Relaxed crystal structures

Ba2SrUO6 (P21/c), relaxed in r2SCAN:
{"group": "P2_1/n", "cell": {"a": 6.254, "b": 6.302, "c": 8.846, "beta": 90.26}, "sites": [["Ba", "4e", 0.9914, 0.5337, 0.2491], ["Sr", "2a", 0, 0, 0], ["U", "2d", 0, 0, 0.5], ["O", "4e", 0.0885, 0.9698, 0.2732], ["O", "4e", 0.6889, 0.7657, 0.0523], ["O", "4e", 0.765, 0.3087, 0.043]]}

Ra2SrUO6 (P21/c), relaxed in r2SCAN:
{"group": "P2_1/n", "cell": {"a": 6.376, "b": 6.328, "c": 8.943, "beta": 90.36}, "sites": [["Ra", "4e", 0.9942, 0.5175, 0.2505], ["Sr", "2a", 0, 0, 0], ["U", "2d", 0, 0, 0.5], ["O", "4e", 0.0722, 0.9863, 0.2725], ["O", "4e", 0.7049, 0.753, 0.0412], ["O", "4e", 0.7491, 0.2918, 0.0375]]}

Ra4SrUO8 (C2/m), relaxed in r2SCAN:
{"group": "C2/m", "cell": {"a": 13.949, "b": 6.211, "c": 6.507, "beta": 90.72}, "sites": [["Ra", "4i", 0.3508, 0, 0.9886], ["Ra", "4i", 0.8501, 0, 0.523], ["Sr", "2a", 0, 0, 0], ["U", "2d", 0, 0.5, 0.5], ["O", "4i", 0.1742, 0, 0.0794], ["O", "4i", 0.6523, 0, 0.45], ["O", "8j", 0.983, 0.266, 0.2779]]}

Ra4SrUO8 (C2), relaxed in r2SCAN:
{"group": "C2", "cell": {"a": 13.876, "b": 6.274, "c": 6.5, "beta": 90.6}, "sites": [["Ra", "4c", 0.1492, 0, 0.0116], ["Ra", "4c", 0.1492, 0.4765, 0.4761], ["Sr", "2a", 0, 0.483, 0], ["U", "2b", 0, 0.9794, 0.5], ["O", "4c", 0.0145, 0.7475, 0.7241], ["O", "4c", 0.0173, 0.2147, 0.7198], ["O", "4c", 0.1528, 0.98, 0.4524], ["O", "4c", 0.1741, 0.4325, 0.0787]]}

Ra3SrTh2O8 (Cm), relaxed in r2SCAN:
{"group": "Cm", "cell": {"a": 13.603, "b": 6.377, "c": 6.543, "beta": 89.91}, "sites": [["Ra", "2a", 0.35, 0, 0.98], ["Ra", "2a", 0.658, 0, 0.0007], ["Ra", "2a", 0.8523, 0, 0.4963], ["Sr", "2a", 0.1558, 0, 0.4739], ["Th", "2a", 0.0097, 0, -0.0143], ["Th", "2a", 0.5052, 0, 0.4871], ["O", "2a", 0.1699, 0, 0.099], ["O", "2a", 0.845, 0, 0.9099], ["O", "2a", 0.6678, 0, 0.4049], ["O", "2a", 0.3331, 0, 0.5611], ["O", "4b", 0.9801, 0.2543, 0.2314], ["O", "4b", 0.0423, 0.2397, 0.7239]]}

Ra4SrUO8 (P-1), relaxed in r2SCAN:
{"group": "P-1", "cell": {"a": 7.641, "b": 6.247, "c": 6.497, "alpha": 89.93, "beta": 90.69, "gamma": 114.25}, "sites": [["Ra", "2i", 0.7018, 0.3679, 0.9887], ["Ra", "2i", 0.7009, 0.848, 0.5226], ["Sr", "1a", 0, 0, 0], ["U", "1g", 0, 0.5, 0.5], ["O", "2i", 0.3473, 0.2078, 0.0801], ["O", "2i", 0.3046, 0.6471, 0.4514], ["O", "2i", 0.962, 0.2531, 0.2739], ["O", "2i", 0.9714, 0.7251, 0.2819]]}

Ra4SrUO8 (P1), relaxed in r2SCAN:
{"group": "P1", "cell": {"a": 7.617, "b": 6.524, "c": 6.752, "alpha": 90.14, "beta": 90.03, "gamma": 117.05}, "sites": [["Ra", "1a", 0, 0, 0], ["Ra", "1a", 0.6864, 0.3604, 0.9943], ["Ra", "1a", 0.2932, 0.6623, 0.0362], ["Ra", "1a", 0.6796, 0.8133, 0.5374], ["Sr", "1a", 0.2894, 0.0568, 0.4746], ["U", "1a", -0.0121, 0.4609, 0.5036], ["O", "1a", 0.3502, 0.0845, 0.1317], ["O", "1a", 0.6283, 0.7215, 0.9146], ["O", "1a", 0.2927, 0.6732, 0.4439], ["O", "1a", 0.6786, 0.262, 0.578], ["O", "1a", 0.9537, 0.2896, 0.2402], ["O", "1a", 0.9411, 0.7053, 0.3392], ["O", "1a", 0.0285, 0.6643, 0.7523], ["O", "1a", 0.0551, 0.2157, 0.641]]}
